Relaxed structures from a DFT study of the reaction Si-O + H2 → Si-H + H-O of one molecule with one Si-O bond in amorphous SiOCN with 11% H (modelled as Si40O40N18C10H14)

They can include metastable forms, forms that only their symmetry keeps from distorting, and reference structures, such as a clean host or a free molecule. Many lattices were held, and may come from another functional. Learned potentials proposed many of the starting structures, and made any amorphous part.

A cell of the film with the gas or its products, at a minimum along the reaction's path (10 C, 16 H, 18 N, 40 O and 40 Si atoms), relaxed in r2SCAN+rVV10:
124
Lattice="11.6475 0.0188 0.1176 0.0186 11.5256 -0.0268 0.1177 -0.0266 11.4698" pbc="T T T"
O 2.348 11.339 0.068
O 0.183 4.129 0.332
H 6.32 3.057 0.405
Si 7.484 5.027 0.403
N 4.119 5.785 0.421
O 7.51 9.226 0.417
Si 5.291 7.063 0.635
C 9.356 5.118 0.742
O 11.648 6.937 0.724
Si 8.12 7.767 0.657
Si 8.048 10.732 0.715
O 0.036 0.813 0.877
Si 10.373 3.574 0.939
N 6.912 6.555 0.985
N 6.638 3.692 1.145
H 3.902 9 1.083
H 5.902 11.069 1.062
Si 11.128 10.849 1.265
O 6.72 11.361 1.5
C 4.536 8.375 1.712
O 1.815 5.307 1.843
N 9.491 10.55 1.775
Si 3.429 5.158 1.882
Si 0.744 6.546 2.044
N 9.069 7.716 2.069
H 5.318 9.037 2.102
O 4.039 3.682 2.182
O 0.573 10.321 2.204
Si 9.407 6.045 2.378
Si 5.631 3.38 2.534
H 11.352 2.246 2.781
C 10.608 3.051 2.766
N 1.708 7.851 2.791
Si 9.461 9.168 2.885
O 5.728 1.845 3.022
H 9.674 2.606 3.145
O 3.853 6.134 3.106
Si 3.472 7.73 3.07
H 7.917 0.448 3.237
O 8.317 5.243 3.284
C 10.984 6.056 3.266
Si 0.815 9.233 3.363
Si 6.524 0.557 3.688
O 5.965 4.405 3.762
O 5.514 10.744 3.75
N 10.846 8.836 3.88
O 8.235 9.344 3.935
Si 11.104 4.39 4.036
H 1.818 4.051 4.317
Si 7.069 5.437 4.298
O 6.706 7.037 4.336
Si 10.67 7.296 4.642
N 3.917 8.423 4.572
O 1.586 9.995 4.569
N 0.958 4.332 4.781
Si 7.722 8.19 4.973
Si 5.002 9.759 4.953
O 10.094 4.52 5.344
H 7.916 1.448 5.428
C 6.929 0.967 5.455
N 9.13 7.168 5.457
O 0.195 6.956 5.59
O 7.553 5.026 5.814
O 2.648 6.172 5.784
H 6.233 1.684 5.907
Si 1.127 5.641 5.889
Si 3.387 7.583 6.031
C 6.58 9.282 6.002
Si 2.27 10.2 6.013
N 3.965 10.633 6.052
Si 9.083 5.502 6.166
O 4.77 7.173 6.74
Si 6.98 11.116 6.654
O 1.41 11.382 6.779
N 2.373 8.685 6.929
Si 5.947 8.142 7.304
O 0.721 5.238 7.4
H 3.696 1.955 7.474
O 8.285 11.098 7.584
O 5.767 0.12 7.726
Si 4.507 10.657 7.708
N 9.597 5.271 7.791
H 2.34 3.011 7.918
O 6.878 7.037 8.112
C 2.891 2.106 8.207
Si 1.827 0.556 8.255
N 5.226 9.22 8.375
Si 11.141 4.984 8.536
H 8.994 5.742 8.471
Si 2.293 9.076 8.609
O 9.621 1.479 8.79
C 3.052 10.799 8.808
O 0.745 9.185 9.026
Si 8.974 11.503 8.972
O 4.713 5.701 9.097
O 10.053 10.304 9.095
N 11.643 3.488 9.307
Si 6.217 6.301 9.425
C 0.464 0.58 9.577
H 7.372 4.285 9.575
Si 10.821 2.033 9.732
O 3.145 8.168 9.683
O 11.169 6.007 9.809
Si 11.489 10.371 9.795
Si 4.709 8.701 9.884
Si 3.543 2.297 9.955
O 2.273 4.939 10.104
N 7.222 5.111 10.156
O 4.474 3.544 10.331
Si 3.892 5.066 10.35
H 6.989 11.326 10.347
O 4.452 1.036 10.454
Si 1.17 3.797 10.481
N 5.752 7.562 10.501
Si 3.684 11.146 10.478
C 8.009 0.106 10.589
H 7.941 1.173 10.836
N 2.096 2.408 10.931
O 9.319 7.459 10.918
O 4.725 9.996 10.907
Si 1.309 0.911 11.196
O 10.132 2.403 11.23
Si 10.514 6.365 11.242
O 11.37 9.986 11.361

A cell of the film after the reaction (10 C, 16 H, 18 N, 40 O and 40 Si atoms), relaxed in r2SCAN+rVV10:
124
Lattice="11.6475 0.0188 0.1176 0.0186 11.5256 -0.0268 0.1177 -0.0266 11.4698" pbc="T T T"
O 2.345 11.341 0.068
O 0.183 4.128 0.331
H 6.333 3.048 0.406
Si 7.486 5.027 0.398
N 4.119 5.787 0.42
O 7.511 9.227 0.413
Si 5.293 7.063 0.633
C 9.357 5.119 0.738
O 11.65 6.937 0.721
Si 8.122 7.768 0.653
Si 8.046 10.733 0.717
O 0.033 0.816 0.876
Si 10.373 3.575 0.938
N 6.914 6.555 0.979
N 6.642 3.692 1.143
H 3.966 9.045 1.109
H 5.901 11.034 1.085
Si 11.13 10.85 1.265
O 6.716 11.351 1.51
C 4.56 8.373 1.727
O 1.816 5.306 1.841
N 9.492 10.55 1.773
Si 3.431 5.158 1.881
Si 0.745 6.547 2.042
N 9.07 7.717 2.065
H 5.365 8.988 2.147
O 4.042 3.683 2.179
O 0.574 10.327 2.206
Si 9.408 6.047 2.375
Si 5.634 3.381 2.531
H 11.345 2.243 2.782
C 10.605 3.052 2.765
N 1.711 7.853 2.787
Si 9.462 9.168 2.882
O 5.733 1.847 3.02
H 9.669 2.611 3.144
O 3.853 6.134 3.106
Si 3.475 7.73 3.07
H 7.92 0.447 3.24
O 8.318 5.246 3.282
C 10.985 6.057 3.263
Si 0.816 9.234 3.361
Si 6.526 0.557 3.687
O 5.967 4.407 3.759
O 5.512 10.746 3.752
N 10.846 8.836 3.876
O 8.235 9.344 3.932
Si 11.104 4.391 4.034
H 1.818 4.052 4.313
Si 7.07 5.439 4.296
O 6.706 7.039 4.336
Si 10.671 7.296 4.639
N 3.915 8.424 4.574
O 1.585 9.995 4.568
N 0.959 4.333 4.777
Si 7.722 8.192 4.972
Si 5 9.761 4.954
O 10.095 4.522 5.342
H 7.919 1.448 5.427
C 6.932 0.967 5.455
N 9.13 7.169 5.455
O 0.196 6.957 5.587
O 7.554 5.027 5.811
O 2.648 6.172 5.785
H 6.237 1.685 5.907
Si 1.127 5.641 5.887
Si 3.385 7.584 6.031
C 6.579 9.283 6.002
Si 2.268 10.2 6.012
N 3.962 10.634 6.052
Si 9.083 5.503 6.164
O 4.768 7.176 6.741
Si 6.979 11.118 6.656
O 1.407 11.383 6.778
N 2.369 8.685 6.927
Si 5.946 8.144 7.303
O 0.719 5.236 7.397
H 3.695 1.95 7.473
O 8.281 11.096 7.591
O 5.763 0.123 7.723
Si 4.504 10.659 7.707
N 9.596 5.271 7.79
H 2.342 3.011 7.911
O 6.877 7.039 8.111
C 2.889 2.105 8.204
Si 1.823 0.556 8.254
N 5.223 9.222 8.375
Si 11.14 4.984 8.534
H 8.991 5.738 8.47
Si 2.288 9.076 8.606
O 9.615 1.479 8.793
C 3.048 10.798 8.807
O 0.738 9.187 9.021
Si 8.966 11.505 8.979
O 4.712 5.701 9.096
O 10.044 10.304 9.109
N 11.64 3.488 9.306
Si 6.216 6.302 9.424
C 0.46 0.581 9.576
H 7.363 4.284 9.571
Si 10.818 2.034 9.732
O 3.139 8.166 9.679
O 11.171 6.008 9.806
Si 11.485 10.371 9.797
Si 4.703 8.7 9.881
Si 3.542 2.297 9.952
O 2.272 4.939 10.103
N 7.221 5.111 10.152
O 4.472 3.544 10.329
Si 3.89 5.067 10.349
O 4.45 1.035 10.45
H 6.981 11.322 10.357
Si 1.169 3.797 10.479
N 5.748 7.563 10.499
Si 3.68 11.146 10.477
C 8 0.11 10.595
H 7.924 1.176 10.84
N 2.094 2.408 10.928
O 9.322 7.46 10.915
O 4.716 9.993 10.907
Si 1.306 0.912 11.194
O 10.13 2.403 11.23
Si 10.516 6.366 11.239
O 11.377 9.985 11.363

A cell of the film with the gas or its products, at a minimum along the reaction's path (10 C, 16 H, 18 N, 40 O and 40 Si atoms), relaxed in r2SCAN+rVV10:
124
Lattice="11.2097 -0.1051 0.1623 -0.1026 11.5566 -0.0833 0.1609 -0.0828 11.475" pbc="T T T"
H 6.228 1.876 0.186
Si 4.39 4.412 0.161
Si 5.116 7.122 0.196
C 6.115 0.794 0.369
Si 0.51 9.893 0.449
O 11.168 1.213 0.517
O 10.247 9.105 0.454
Si 3.428 9.338 0.493
Si 8.197 7.257 0.612
N 1.815 8.792 0.621
H 0.444 6.111 0.737
C 6.658 6.221 0.751
H 1.164 5.939 0.851
Si 7.883 0.381 0.954
Si 4.31 0.639 0.963
H 0.251 3.79 1.062
O 4.465 8.258 1.139
O 8.768 1.729 1.317
O 3.809 10.685 1.336
H 1.652 8.211 1.445
Si 10.354 1.731 1.795
N 4.811 4.306 1.904
O 0.469 10.468 2.001
N 11.201 3.195 2.077
O 8.856 7.228 2.064
O 4.031 1.752 2.179
O 7.743 10.988 2.203
Si 6.112 5.408 2.3
N 7.58 4.692 2.852
Si 4.462 3.077 3.113
Si 8.714 5.994 3.097
N 10.451 0.784 3.21
O 10.108 5.269 3.249
Si 11.156 4.078 3.502
O 5.755 6.531 3.457
Si 10.841 10.753 3.491
O 6.841 8.963 3.57
Si 7.864 10.22 3.621
O 5.917 2.838 3.844
O 1.118 5.115 3.947
H 0.726 8.008 3.884
N 9.509 9.677 3.883
O 8.381 2.138 3.955
Si 7.413 3.433 4.015
Si 6.643 7.567 4.375
Si 9.834 1.68 4.508
H 2.346 3.059 4.542
C 8.385 6.924 4.591
O 10.757 3.008 4.667
C 3.383 3.362 4.745
O 0.532 10.974 4.738
C 0.237 7.771 4.84
Si 9.642 8.276 4.944
O 7.386 11.096 4.933
H 3.791 2.506 5.316
Si 0.569 5.979 5.273
N 7.849 4.114 5.518
H 0.728 8.419 5.582
O 5.845 7.874 5.748
Si 8.668 5.613 5.796
N 9.764 0.678 5.887
O 4.073 6.039 6.024
Si 3.152 4.695 6.191
N 10.33 5.311 6.201
Si 8.17 0.255 6.316
O 1.708 5.494 6.325
Si 11.258 -0.056 6.389
O 9.136 8.722 6.445
O 7.372 1.641 6.657
O 0.794 1.345 6.847
Si 4.814 7.248 6.828
Si 7.74 3.204 6.964
O 7.913 6.186 7.08
O 0.024 10.485 7.327
O 8.215 10.871 7.545
O 4.089 8.501 7.567
H 3.227 11.392 7.602
O 3.305 3.911 7.653
Si 10.475 4.543 7.733
H 1.559 7.692 7.848
N 9.163 3.447 7.918
N 6.534 3.942 7.944
Si 8.593 9.305 7.85
O 0.53 3.709 7.976
O 5.477 6.422 8.034
Si 6.856 5.619 8.147
Si 0.584 2.113 8.284
O 7.155 8.784 8.458
N 3.12 10.932 8.498
C 1.616 8.374 8.704
O 10.53 5.774 8.829
Si 3.251 9.251 8.769
Si 0.266 9.626 8.751
O 4.742 2.173 9.012
Si 3.289 2.975 9.018
N 2.043 1.78 9.082
C 9.771 8.758 9.206
Si 6.133 2.945 9.28
O 7.482 1.993 9.446
N 10.39 1.6 9.469
Si 8.991 2.676 9.48
C 7.726 6.243 9.587
Si 9.515 6.787 9.576
H 1.472 7.763 9.608
Si 7.011 7.919 9.818
Si 2.464 0.279 9.853
O 5.485 7.768 10.244
C 0.74 10.821 10.218
O 3.712 9.454 10.353
Si 10.651 0.401 10.707
N 5.975 3.964 10.656
H 6.237 0.284 10.827
C 3.073 3.663 10.766
N 8.785 3.837 10.773
H 2.375 4.51 10.766
Si 7.394 4.94 10.88
Si 9.24 9.482 10.862
O 3.416 0.723 11.15
H 9.639 4.317 11.06
N 9.03 11.178 11.081
O 9.663 6.57 11.217
N 7.838 8.585 11.243
H 2.572 2.829 11.258
O 4.156 5.91 11.477

A cell of the film with the gas or its products, at a minimum along the reaction's path (10 C, 16 H, 18 N, 40 O and 40 Si atoms), relaxed in r2SCAN+rVV10:
124
Lattice="11.2097 -0.1051 0.1623 -0.1026 11.5566 -0.0833 0.1609 -0.0828 11.475" pbc="T T T"
Si 4.356 4.322 0.136
Si 5.017 7.029 0.185
H 0.988 8.31 0.172
C 6.374 1.149 0.412
O 0.129 1.192 0.391
H 6.578 2.222 0.398
H 10.239 8.046 0.425
O 10.105 9.021 0.477
Si 3.742 9.492 0.505
Si 0.758 9.738 0.543
Si 8.038 7.22 0.606
C 6.573 6.129 0.729
Si 4.612 0.687 0.835
O 4.816 10.648 0.908
Si 7.997 0.442 1.045
H 0.614 3.613 1.092
O 4.42 8.155 1.16
N 2.335 10.066 1.16
O 8.99 1.725 1.362
Si 10.569 1.65 1.835
N 0.238 3.203 1.943
N 4.794 4.196 1.879
H 2.377 10.553 2.045
O 8.702 7.21 2.058
O 0.156 10.134 2.063
O 4.112 1.602 2.162
Si 6.078 5.313 2.294
O 7.749 11.003 2.259
N 7.559 4.615 2.844
O 10.114 5.209 2.982
Si 4.458 2.962 3.092
Si 8.699 5.924 3.054
N 10.546 0.718 3.26
Si 11.159 4.069 3.442
O 5.735 6.445 3.445
O 6.785 8.897 3.579
Si 10.754 10.633 3.557
Si 7.785 10.173 3.659
O 8.333 2.022 3.932
O 5.895 2.792 3.872
H 0.68 7.95 3.904
Si 7.407 3.352 4.012
O 1.059 5.123 3.954
N 9.398 9.629 3.997
H 2.283 3.008 4.443
Si 6.622 7.479 4.364
Si 9.811 1.633 4.485
O 10.642 3.028 4.59
C 8.387 6.825 4.577
C 3.325 3.252 4.69
O 0.477 10.862 4.791
C 0.203 7.73 4.871
Si 9.596 8.203 4.983
O 7.283 11.048 4.961
H 3.665 2.365 5.258
Si 0.556 5.942 5.309
N 7.883 4.024 5.51
H 0.688 8.404 5.592
O 5.824 7.766 5.745
Si 8.67 5.532 5.801
N 9.72 0.637 5.871
O 4.084 5.898 6
Si 3.133 4.576 6.162
N 10.33 5.252 6.235
Si 8.128 0.204 6.309
O 1.707 5.406 6.328
Si 11.205 -0.101 6.41
O 9.084 8.59 6.495
O 7.342 1.587 6.664
Si 4.782 7.129 6.812
O 0.727 1.316 6.859
Si 7.758 3.134 6.968
O 7.9 6.111 7.074
O 11.15 10.357 7.527
O 8.187 10.808 7.531
O 3.29 3.777 7.615
O 4.02 8.346 7.568
H 1.441 7.71 7.665
H 3.458 11.23 7.726
Si 10.482 4.482 7.772
N 9.179 3.372 7.936
N 6.538 3.881 7.918
Si 8.538 9.244 7.858
O 5.457 6.333 8.032
O 0.534 3.652 8.059
Si 6.844 5.55 8.138
Si 0.584 2.038 8.33
O 7.086 8.735 8.448
C 1.507 8.282 8.595
N 3.187 10.765 8.585
Si 3.173 9.069 8.791
Si 0.214 9.581 8.768
O 10.493 5.727 8.864
O 4.756 2.077 8.968
Si 3.291 2.852 8.989
N 2.065 1.638 9.073
Si 6.127 2.88 9.24
C 9.702 8.726 9.231
O 7.488 1.942 9.387
H 1.342 7.571 9.417
Si 8.999 2.608 9.502
N 10.411 1.544 9.551
C 7.693 6.196 9.587
Si 9.465 6.75 9.581
Si 6.93 7.858 9.797
Si 2.509 0.154 9.895
O 5.413 7.671 10.231
C 0.751 10.704 10.23
O 3.47 9.092 10.423
N 5.928 3.918 10.596
C 3.056 3.54 10.74
H 2.339 4.371 10.738
Si 10.726 0.31 10.766
H 6.594 0.748 10.837
N 8.733 3.772 10.787
Si 7.345 4.877 10.86
Si 9.118 9.47 10.851
O 3.568 0.634 11.129
H 2.579 2.69 11.229
H 9.571 4.164 11.216
O 9.598 6.592 11.249
N 7.72 8.556 11.226
N 9.075 11.145 11.165
O 4.072 5.807 11.47

A cell of the film after the reaction (10 C, 16 H, 18 N, 40 O and 40 Si atoms), relaxed in r2SCAN+rVV10:
124
Lattice="11.2097 -0.1051 0.1623 -0.1026 11.5566 -0.0833 0.1609 -0.0828 11.475" pbc="T T T"
Si 4.365 4.325 0.137
H 0.901 8.282 0.112
Si 5.048 7.024 0.185
O 0.091 1.185 0.384
C 6.343 1.155 0.418
H 6.546 2.228 0.409
Si 3.748 9.474 0.513
Si 0.751 9.696 0.527
Si 8.097 7.197 0.585
O 10.011 9.088 0.563
C 6.603 6.124 0.724
Si 4.585 0.692 0.854
O 4.785 10.655 0.943
Si 7.972 0.449 1.029
H 0.563 3.627 1.08
O 4.464 8.157 1.161
N 2.32 9.989 1.172
O 8.965 1.721 1.374
H 9.733 9.113 1.497
Si 10.546 1.649 1.832
N 0.212 3.205 1.936
N 4.808 4.194 1.879
O 8.718 7.224 2.062
O 0.148 10.1 2.072
H 2.356 10.472 2.06
O 4.093 1.61 2.179
O 7.762 10.981 2.237
Si 6.096 5.312 2.284
N 7.576 4.615 2.842
O 10.124 5.219 3.018
Si 4.464 2.97 3.098
Si 8.708 5.933 3.055
N 10.552 0.711 3.257
Si 11.163 4.063 3.448
O 5.745 6.441 3.439
O 6.783 8.9 3.577
Si 10.766 10.635 3.568
Si 7.781 10.175 3.656
O 8.346 2.018 3.936
O 5.908 2.785 3.863
H 0.676 7.933 3.884
Si 7.418 3.35 4.005
O 1.076 5.106 3.956
N 9.399 9.618 3.976
Si 6.621 7.479 4.36
Si 9.822 1.627 4.49
H 2.3 3 4.459
O 10.659 3.016 4.597
C 8.386 6.832 4.577
C 3.341 3.258 4.703
O 0.484 10.852 4.797
C 0.207 7.722 4.856
Si 9.601 8.197 4.987
O 7.293 11.049 4.959
H 3.695 2.376 5.271
Si 0.559 5.935 5.303
N 7.885 4.021 5.504
H 0.703 8.396 5.569
O 5.82 7.771 5.738
Si 8.669 5.531 5.794
N 9.73 0.624 5.872
O 4.074 5.911 6.001
Si 3.134 4.582 6.17
N 10.328 5.249 6.225
Si 8.136 0.199 6.313
O 1.703 5.406 6.332
Si 11.214 -0.111 6.42
O 9.116 8.593 6.506
O 7.349 1.58 6.66
Si 4.783 7.137 6.811
O 0.742 1.306 6.858
Si 7.755 3.132 6.961
O 7.888 6.111 7.058
O 11.157 10.349 7.536
O 8.197 10.801 7.533
O 3.287 3.782 7.624
O 4.034 8.362 7.571
H 1.455 7.726 7.654
Si 10.481 4.479 7.762
H 3.458 11.244 7.75
N 9.175 3.371 7.927
N 6.53 3.875 7.908
Si 8.559 9.241 7.873
O 0.532 3.645 8.043
O 5.454 6.33 8.024
Si 6.84 5.544 8.128
Si 0.584 2.035 8.325
O 7.107 8.725 8.449
C 1.519 8.28 8.595
N 3.174 10.77 8.599
O 10.502 5.724 8.849
Si 3.181 9.072 8.797
Si 0.222 9.572 8.78
O 4.749 2.075 8.975
Si 3.287 2.855 8.997
N 2.058 1.642 9.085
Si 6.123 2.879 9.236
C 9.72 8.723 9.265
O 7.481 1.936 9.381
H 1.353 7.554 9.402
N 10.406 1.538 9.531
Si 8.994 2.601 9.489
C 7.698 6.182 9.57
Si 9.48 6.731 9.599
Si 6.938 7.837 9.791
Si 2.49 0.155 9.909
O 5.418 7.656 10.221
C 0.732 10.697 10.239
O 3.484 9.09 10.427
N 5.933 3.918 10.592
C 3.059 3.548 10.746
H 2.348 4.385 10.745
Si 10.695 0.308 10.751
H 6.562 0.76 10.841
N 8.738 3.758 10.777
Si 7.356 4.872 10.852
Si 9.087 9.482 10.856
N 9.014 11.177 11.113
O 3.534 0.627 11.156
H 2.577 2.704 11.24
H 9.581 4.181 11.166
O 9.597 6.522 11.24
N 7.718 8.533 11.222
O 4.09 5.812 11.483

A cell of the film with the gas or its products, at a minimum along the reaction's path (10 C, 16 H, 18 N, 40 O and 40 Si atoms), relaxed in r2SCAN+rVV10:
124
Lattice="11.6475 0.0188 0.1176 0.0186 11.5256 -0.0268 0.1177 -0.0266 11.4698" pbc="T T T"
H 6.217 3.132 0.343
O 0.129 4.156 0.303
Si 7.418 5.074 0.392
N 4.071 5.822 0.356
Si 5.225 7.117 0.582
C 9.293 5.14 0.713
O 11.583 6.954 0.707
Si 8.037 7.839 0.732
O 7.431 9.333 0.694
O 0.065 0.807 0.856
Si 10.324 3.596 0.914
Si 8.091 10.821 0.914
N 6.835 6.603 0.987
H 3.68 8.914 0.977
N 6.577 3.71 1.112
Si 11.213 10.821 1.24
C 4.403 8.408 1.623
Si 3.396 5.161 1.81
O 1.782 5.299 1.784
N 9.616 10.515 1.797
H 5.116 9.179 1.925
O 7.175 0.091 2.031
Si 0.7 6.525 2.01
O 3.993 3.679 2.108
N 9.04 7.693 2.099
O 0.669 10.278 2.154
Si 9.373 6.026 2.364
Si 5.572 3.377 2.498
H 11.314 2.245 2.722
C 10.573 3.053 2.738
N 1.673 7.799 2.781
Si 9.497 9.149 2.876
O 5.639 1.845 3.045
O 3.842 6.119 3.039
Si 3.432 7.707 3.022
H 9.642 2.601 3.116
O 8.279 5.203 3.25
C 10.956 6.029 3.244
Si 0.822 9.202 3.334
Si 6.377 0.423 3.409
O 5.339 10.7 3.633
O 5.915 4.389 3.73
N 10.859 8.817 3.869
O 8.244 9.353 3.9
Si 11.073 4.373 4.025
H 1.781 4.007 4.35
Si 7.026 5.423 4.25
O 6.676 7.024 4.26
N 3.877 8.371 4.533
O 1.564 9.987 4.532
Si 10.655 7.275 4.614
H 8.467 0.38 4.687
N 0.919 4.32 4.787
Si 7.697 8.171 4.893
Si 4.927 9.723 4.883
C 7.424 0.591 4.968
H 3.613 2.655 5.094
H 3.893 3.335 5.221
H 7.398 1.64 5.303
O 10.045 4.504 5.319
N 9.097 7.156 5.404
O 0.165 6.939 5.575
O 7.498 5.03 5.774
O 2.62 6.154 5.812
Si 1.092 5.629 5.896
C 6.553 9.267 5.9
Si 3.339 7.585 6.016
Si 2.223 10.209 5.975
N 3.907 10.616 5.963
Si 9.033 5.498 6.124
Si 7.057 11.069 6.458
O 1.372 11.407 6.727
O 4.722 7.246 6.759
N 2.326 8.701 6.888
O 5.761 0.246 7.302
Si 5.933 8.204 7.263
H 3.621 2.036 7.399
O 0.655 5.253 7.406
Si 4.532 10.759 7.575
O 8.176 11.097 7.628
N 9.524 5.284 7.756
H 2.255 3.072 7.854
C 2.818 2.173 8.136
O 6.85 7.09 8.076
Si 1.791 0.601 8.195
N 5.293 9.364 8.319
H 8.911 5.762 8.421
Si 11.056 5.016 8.526
Si 2.298 9.149 8.55
C 3.079 10.881 8.716
O 9.507 1.466 8.851
O 0.744 9.268 8.953
Si 8.854 11.489 9.044
O 4.667 5.787 9.056
O 9.977 10.322 9.154
N 11.549 3.52 9.298
Si 6.18 6.364 9.393
C 0.423 0.618 9.527
H 7.29 4.327 9.573
O 3.179 8.257 9.607
Si 10.751 2.045 9.724
O 11.044 6.065 9.784
Si 4.738 8.81 9.821
Si 11.459 10.408 9.761
Si 3.493 2.362 9.874
O 2.203 4.988 10.053
N 7.159 5.165 10.143
O 4.418 3.615 10.237
Si 3.827 5.13 10.282
O 4.445 1.125 10.35
Si 1.109 3.834 10.445
Si 3.706 11.221 10.403
N 5.746 7.642 10.461
H 6.905 11.275 10.563
C 7.926 0.099 10.725
H 7.841 1.178 10.913
N 2.058 2.455 10.873
O 4.736 10.078 10.854
O 9.222 7.551 10.966
Si 1.295 0.945 11.138
O 10.101 2.393 11.241
Si 10.418 6.427 11.232
O 11.436 9.987 11.32
O 2.476 11.368 11.449

A cell of the film with the gas or its products, at a minimum along the reaction's path (10 C, 16 H, 18 N, 40 O and 40 Si atoms), relaxed in r2SCAN+rVV10:
124
Lattice="11.6475 0.0188 0.1176 0.0186 11.5256 -0.0268 0.1177 -0.0266 11.4698" pbc="T T T"
O 2.324 11.363 0.045
O 0.211 4.204 0.303
Si 7.487 5.021 0.429
N 4.138 5.552 0.351
Si 5.181 6.893 0.615
C 9.346 5.178 0.722
O 11.421 7.195 0.688
H 7.123 2.737 0.846
Si 7.95 7.813 0.785
O 7.347 9.313 0.772
O 0.037 0.851 0.876
Si 10.398 3.656 0.918
H 3.633 8.662 0.993
Si 8.033 10.796 0.961
N 6.821 6.503 1.057
N 6.866 3.625 1.282
Si 11.175 10.875 1.298
O 1.914 5.966 1.362
Si 3.122 4.833 1.681
C 4.344 8.165 1.664
H 2.077 3.79 1.824
N 9.571 10.524 1.819
Si 0.65 6.758 1.914
H 5.057 8.942 1.961
O 7.144 0.091 2.083
O 4.22 3.644 2.142
N 8.988 7.707 2.135
O 0.604 10.417 2.279
Si 9.402 6.054 2.372
Si 5.728 3.375 2.567
H 11.378 2.304 2.728
C 10.632 3.107 2.733
N 1.598 7.933 2.864
Si 9.457 9.163 2.906
H 9.697 2.658 3.104
O 3.542 5.89 3.139
Si 3.299 7.639 3.064
O 5.813 1.892 3.237
C 11.005 6.092 3.211
O 8.349 5.218 3.3
Si 0.772 9.313 3.427
Si 6.424 0.395 3.513
H 4.311 5.544 3.653
O 5.35 10.684 3.715
O 5.898 4.533 3.76
N 10.818 8.866 3.914
O 8.217 9.37 3.945
Si 11.133 4.432 3.998
H 1.828 4.033 4.345
Si 7.104 5.458 4.29
O 6.707 7.041 4.306
Si 10.68 7.298 4.622
N 3.875 8.282 4.557
O 1.562 10.035 4.616
H 8.512 0.26 4.805
N 0.964 4.347 4.776
Si 4.929 9.665 4.934
Si 7.721 8.183 4.956
C 7.476 0.52 5.066
O 10.122 4.57 5.311
H 7.488 1.574 5.383
N 9.13 7.168 5.438
O 0.202 6.957 5.573
O 7.555 5.024 5.802
Si 1.1 5.63 5.917
O 2.646 6.115 5.871
C 6.556 9.234 5.974
N 3.91 10.52 6.042
Si 9.086 5.506 6.149
Si 3.342 7.555 6.084
Si 2.217 10.166 6.063
Si 7.052 11.024 6.544
O 4.735 7.228 6.811
O 1.343 11.341 6.804
N 2.298 8.643 6.948
Si 5.95 8.169 7.34
O 5.745 0.188 7.378
H 3.601 1.92 7.368
O 0.64 5.262 7.418
Si 4.528 10.685 7.661
O 8.169 11.048 7.714
N 9.533 5.232 7.776
H 2.269 2.985 7.871
C 2.823 2.073 8.129
O 6.886 7.065 8.137
Si 1.777 0.538 8.254
N 5.299 9.304 8.418
H 8.854 5.592 8.45
Si 11.059 5.017 8.559
Si 2.272 9.079 8.617
C 3.056 10.802 8.784
O 9.496 1.439 8.922
O 4.735 5.715 9.037
O 0.721 9.223 9.034
Si 8.845 11.461 9.121
N 11.563 3.516 9.316
O 9.964 10.295 9.259
Si 6.219 6.304 9.436
C 0.413 0.596 9.571
O 3.16 8.162 9.645
H 7.153 4.203 9.679
Si 10.756 2.045 9.758
O 11.017 6.095 9.795
Si 11.457 10.387 9.838
Si 3.522 2.261 9.851
Si 4.715 8.712 9.902
O 2.274 4.912 9.975
O 4.489 3.497 10.095
Si 3.901 5.004 10.24
N 7.189 5.091 10.184
O 4.438 1.018 10.384
Si 1.16 3.814 10.433
N 5.726 7.537 10.535
Si 3.672 11.134 10.479
H 6.863 11.25 10.583
C 7.88 0.072 10.774
H 7.785 1.152 10.942
N 2.088 2.418 10.855
O 9.087 7.554 10.969
O 4.663 9.965 10.956
Si 1.293 0.936 11.174
Si 10.353 6.506 11.214
O 10.118 2.445 11.268
O 11.461 10.004 11.407
